Relaxed structures: Fddd TiSi2(010) on Imm2 Cu2GeTe3(010)

5 cells of TiSi2(010) on 4 of Cu2GeTe3(010), with [001] along [100]; the film is strained by +0.6% and −1.4% in the plane and +0.2% along its normal. The learned potential PET-MAD placed the film on the substrate, for up to three pairs of terminations. DFT then relaxed up to 6 Å on each side of the interface, with the rest of the substrate held and the rest of the film rigid, and the same atoms of each slab alone.

The interface (16 Cu, 8 Ge, 60 Si, 24 Te and 30 Ti atoms), relaxed in r2SCAN+rVV10:
138
Lattice="-8.5597 0 0 -4.2799 -11.7723 0 0 0 38.4" pbc="T T F"
Te -10.706 -7.406 7.362
Te -6.427 -7.406 7.362
Te -6.427 -1.52 7.362
Te -2.147 -1.52 7.362
Cu -8.565 -6.286 8.042
Cu -4.285 -6.286 8.042
Cu -8.565 -0.4 8.042
Cu -4.285 -0.4 8.042
Ge -10.703 -8.641 9.616
Ge -6.423 -8.641 9.616
Ge -6.423 -2.755 9.616
Ge -2.143 -2.755 9.616
Te -8.562 -10.277 9.662
Te -4.283 -10.277 9.662
Te -8.562 -4.391 9.662
Te -4.283 -4.391 9.662
Cu -8.558 -11.756 11.742
Cu -4.278 -11.756 11.742
Cu -8.558 -5.87 11.742
Cu -4.278 -5.87 11.742
Te -10.698 -7.237 11.818
Te -6.418 -7.237 11.818
Te -6.418 -1.351 11.818
Te -2.139 -1.351 11.818
Te -4.243 -10.147 13.689
Te -4.321 -4.279 13.687
Cu -2.131 -3.026 13.731
Cu -10.634 -8.854 13.762
Cu -6.45 -8.906 13.778
Te -8.543 -4.357 13.775
Cu -6.45 -2.916 13.846
Te -8.564 -10.303 13.88
Ge -4.295 -5.889 15.734
Te -2.088 -1.417 15.739
Ge -4.231 -11.596 15.861
Te -10.766 -7.49 15.892
Te -6.368 -7.512 16.005
Ge -8.585 -5.728 16.032
Te -6.404 -1.509 16.004
Ge -8.517 -11.454 16.324
Te -4.173 -3.884 17.582
Cu -1.967 -2.579 17.967
Te -8.603 -4.096 18.498
Cu -6.438 -2.64 18.486
Te -4.321 -10.981 18.607
Te -8.871 -8.671 18.568
Cu -6.495 -7.575 18.67
Cu -4.327 -6.296 18.781
Si -6.524 -9.775 19.645
Si -10.973 -7.206 19.712
Si -6.332 -5.454 19.734
Si -3.037 -1.631 19.707
Si -6.357 -0.576 19.667
Ti -8.714 -1.587 20.242
Ti -8.616 -11.004 20.31
Ti -4.382 -8.633 20.328
Ti -8.659 -6.316 20.331
Ti -4.384 -3.918 20.292
Si -6.548 -2.765 21.036
Si -10.775 -9.797 21.055
Si -2.241 -5.103 21.097
Si -6.525 -7.516 21.181
Si -2.142 -0.309 21.313
Si -4.378 -6.282 21.544
Si -8.689 -3.916 21.529
Si -4.325 -10.961 21.596
Si -4.47 -1.616 21.635
Si -8.68 -8.648 21.661
Ti -6.523 -9.816 22.343
Ti -6.555 -5.11 22.343
Ti -2.256 -2.745 22.317
Ti -10.808 -7.471 22.37
Ti -6.537 -0.399 22.351
Si -8.675 -10.997 23.105
Si -4.381 -8.645 23.102
Si -8.678 -6.294 23.103
Si -4.404 -3.933 23.092
Si -8.677 -1.579 23.063
Si -10.81 -9.823 23.655
Si -6.539 -7.465 23.72
Si -2.251 -5.104 23.657
Si -6.541 -2.753 23.669
Si -2.257 -0.407 23.75
Ti -4.39 -11.002 24.409
Ti -8.673 -8.641 24.42
Ti -4.393 -6.288 24.378
Ti -8.673 -3.934 24.382
Ti -4.395 -1.583 24.387
Si -6.528 -9.819 25.143
Si -10.808 -7.465 25.143
Si -6.528 -5.11 25.143
Si -2.248 -2.756 25.143
Si -6.528 -0.401 25.143
Si -8.667 -10.997 25.753
Si -4.388 -8.643 25.753
Si -8.667 -6.288 25.753
Si -4.388 -3.934 25.753
Si -8.667 -1.579 25.753
Ti -10.807 -9.819 26.471
Ti -6.527 -7.464 26.471
Ti -2.247 -5.11 26.471
Ti -6.527 -2.755 26.471
Ti -2.247 -0.401 26.471
Si -4.388 -10.995 27.169
Si -8.667 -8.64 27.169
Si -4.388 -6.286 27.169
Si -8.667 -3.931 27.169
Si -4.388 -1.577 27.169
Si -6.525 -9.828 27.755
Si -10.805 -7.474 27.755
Si -6.525 -5.119 27.755
Si -2.245 -2.765 27.755
Si -6.525 -0.41 27.755
Ti -8.675 -10.999 28.507
Ti -4.395 -8.645 28.507
Ti -8.675 -6.29 28.507
Ti -4.395 -3.936 28.507
Ti -8.675 -1.582 28.507
Si -10.803 -9.806 29.302
Si -6.523 -7.451 29.302
Si -2.243 -5.097 29.302
Si -6.523 -2.743 29.302
Si -2.243 -0.388 29.302
Si -4.414 -11.074 29.654
Si -8.694 -8.72 29.654
Si -4.414 -6.365 29.654
Si -8.694 -4.011 29.654
Si -4.414 -1.657 29.654
Ti -6.475 -9.785 30.53
Ti -10.755 -7.43 30.53
Ti -6.475 -5.076 30.53
Ti -2.196 -2.721 30.53
Ti -6.475 -0.367 30.53
Si -8.157 -11.682 31.123
Si -3.877 -9.328 31.123
Si -8.157 -6.974 31.123
Si -3.877 -4.619 31.123
Si -8.157 -2.265 31.123

The strained slab of Fddd TiSi2(010) alone (60 Si and 30 Ti atoms), relaxed in r2SCAN+rVV10:
90
Lattice="-8.5597 0 0 -4.2799 -11.7723 0 0 0 25.6" pbc="T T F"
Si -5.948 -10.477 7.092
Si -10.24 -8.193 7.082
Si -6.327 -5.24 7.103
Si -1.488 -3.65 7.072
Si -6.284 -0.601 7.095
Ti -8.583 -10.942 7.703
Ti -4.274 -8.619 7.707
Ti -8.614 -6.239 7.678
Ti -4.285 -3.908 7.706
Ti -8.606 -1.547 7.691
Si -6.49 -2.821 8.331
Si -6.506 -7.491 8.353
Si -10.802 -9.951 8.513
Si -2.273 -0.479 8.53
Si -2.292 -5.221 8.573
Si -4.438 -6.261 8.848
Si -4.423 -1.556 8.838
Si -4.365 -10.963 8.923
Si -8.617 -8.592 8.93
Si -8.572 -3.876 8.97
Ti -6.533 -9.816 9.702
Ti -10.815 -7.469 9.7
Ti -2.241 -2.759 9.675
Ti -6.527 -5.115 9.763
Ti -6.537 -0.404 9.754
Si -8.659 -11.003 10.45
Si -8.66 -6.302 10.447
Si -4.374 -3.937 10.44
Si -4.384 -8.653 10.45
Si -8.659 -1.595 10.459
Si -6.53 -7.479 11.007
Si -6.521 -2.766 11.027
Si -2.244 -0.412 11.05
Si -10.802 -9.822 11.06
Si -2.244 -5.115 11.072
Ti -4.389 -10.999 11.732
Ti -8.67 -8.649 11.734
Ti -4.393 -6.289 11.72
Ti -8.668 -3.939 11.736
Ti -4.39 -1.581 11.72
Si -6.527 -9.824 12.501
Si -10.806 -7.469 12.501
Si -6.527 -5.115 12.501
Si -2.247 -2.76 12.501
Si -6.527 -0.406 12.501
Si -8.666 -11.002 13.11
Si -4.386 -8.647 13.11
Si -8.666 -6.293 13.11
Si -4.386 -3.938 13.11
Si -8.666 -1.584 13.11
Ti -10.805 -9.823 13.828
Ti -6.525 -7.469 13.828
Ti -2.245 -5.114 13.828
Ti -6.525 -2.76 13.828
Ti -2.245 -0.406 13.828
Si -4.386 -10.999 14.526
Si -8.666 -8.645 14.526
Si -4.386 -6.29 14.526
Si -8.666 -3.936 14.526
Si -4.386 -1.581 14.526
Si -6.523 -9.833 15.112
Si -10.803 -7.478 15.112
Si -6.523 -5.124 15.112
Si -2.244 -2.769 15.112
Si -6.523 -0.415 15.112
Ti -8.674 -11.004 15.864
Ti -4.394 -8.65 15.864
Ti -8.674 -6.295 15.864
Ti -4.394 -3.941 15.864
Ti -8.674 -1.586 15.864
Si -10.801 -9.81 16.66
Si -6.521 -7.456 16.66
Si -2.241 -5.102 16.66
Si -6.521 -2.747 16.66
Si -2.241 -0.393 16.66
Si -4.413 -11.079 17.011
Si -8.692 -8.725 17.011
Si -4.413 -6.37 17.011
Si -8.692 -4.016 17.011
Si -4.413 -1.661 17.011
Ti -6.474 -9.789 17.887
Ti -10.754 -7.435 17.887
Ti -6.474 -5.08 17.887
Ti -2.194 -2.726 17.887
Ti -6.474 -0.371 17.887
Si -8.155 -11.687 18.48
Si -3.875 -9.333 18.48
Si -8.155 -6.978 18.48
Si -3.875 -4.624 18.48
Si -8.155 -2.269 18.48
